Relaxed point defects in KFeSi3O8 (P-1)

Each is one defect in a periodic cell, named by the atoms that it adds and removes. Nearby atoms may have rearranged, and its site needn't be the most stable one. Unless it was free, the lattice is the bulk crystal's, which may come from another functional.

One O vacancy (Fe8K8O63Si24), relaxed in r2SCAN+U:
103
Lattice="-9.3881 -2.6928 6.623 -7.9399 -12.8782 13.2685 19.74 7.4105 0.0227" pbc="T T T"
O 17.116 6.521 1.54
O 12.464 4.442 1.749
O 15.079 4.785 1.787
Si 16.567 5.221 2.284
Si 11.365 3.418 2.378
O 1.476 -0.851 2.716
O 6.595 1.275 2.702
O -3.197 -1.993 3.88
O 11.466 3.363 3.975
Si 1.427 -0.507 4.303
Si 6.66 1.247 4.307
O 2.903 -0.01 4.796
O 8.136 0.693 4.782
O 5.536 0.23 4.905
Si -3.274 -0.822 5.012
Si 4.31 -0.818 4.987
O 6.537 2.695 5
O 14.236 2.696 4.959
Fe 0.639 -3.591 5.248
O 0.929 -1.741 5.188
Fe 12.762 3.786 5.233
K -2.838 -4.338 5.754
K 9.227 3.114 5.789
O 4.427 -1.588 6.388
O -3.148 -1.547 6.433
O -7.945 -3.891 6.792
O -0.272 -3.83 6.876
K -0.615 -1.067 7.535
K 7.042 -1.132 7.522
O -4.535 -3.609 8.004
O 3.14 -3.637 8.03
Fe -4.085 -1.797 8.038
Fe 3.545 -1.818 8.03
Si -7.83 -4.677 8.179
Si -0.184 -4.602 8.277
O 9.702 -0.772 8.34
O 2.077 -0.712 8.288
O 10.685 1.692 8.318
O -1.406 -5.65 8.37
O -6.422 -5.471 8.356
O -3.968 -6.163 8.515
O 1.212 -5.418 8.472
O 8.106 1.231 8.578
Si -4.962 -4.913 8.825
Si 2.706 -4.915 8.882
Si -2.493 -6.665 9.042
Si 9.598 0.688 9.006
O 4.844 -1.464 9.323
O 12.47 -1.438 9.358
O -0.297 -3.482 9.457
O 7.384 -3.493 9.471
O -4.979 -4.633 10.429
O 2.761 -4.64 10.487
O -10.024 -6.721 10.584
O -2.49 -6.572 10.645
Si -7.164 -8.851 10.936
Si 4.954 -1.462 10.926
Si 7.405 -3.266 11.085
Si -0.247 -3.235 11.067
O 0.269 -7.454 11.29
O -5.674 -9.405 11.372
O 6.442 -1.99 11.386
O 1.243 -2.709 11.472
O -8.242 -9.867 11.612
O -7.273 -7.387 11.6
O 8.887 -2.794 11.569
O 3.867 -2.476 11.599
Si 2.64 -3.523 11.672
Si 10.315 -3.547 11.786
Fe 6.519 -6.375 11.902
Fe -1.1 -6.341 11.865
O 6.922 -4.557 11.889
O -0.634 -4.535 11.909
K 2.974 -7.084 12.311
K -4.586 -7.04 12.409
O 2.72 -4.311 13.065
O -9.269 -11.662 13.198
O -1.949 -6.61 13.52
O 5.556 -6.581 13.501
K -6.656 -11.275 14.073
K 5.305 -3.823 14.191
O 1.395 -6.363 14.745
Fe 1.801 -4.543 14.69
Fe -10.18 -11.931 14.858
O -4.089 -10.85 14.93
Si -1.894 -7.337 14.944
Si 5.705 -7.343 14.901
O -3.142 -8.36 15.028
O -11.682 -10.845 15.094
O -5.718 -8.88 15.185
O 1.934 -8.901 15.247
O -0.514 -8.157 15.213
Si -4.227 -9.411 15.638
Si 0.98 -7.637 15.615
O 5.579 -6.217 16.075
O -4.157 -9.465 17.238
O 1.059 -7.376 17.229
Si -9.039 -11.631 17.254
Si -14.108 -13.374 17.659
O -7.486 -12.082 17.67
O -12.613 -12.89 18.087
O -9.988 -12.656 18.134
O -14.555 -14.667 18.485
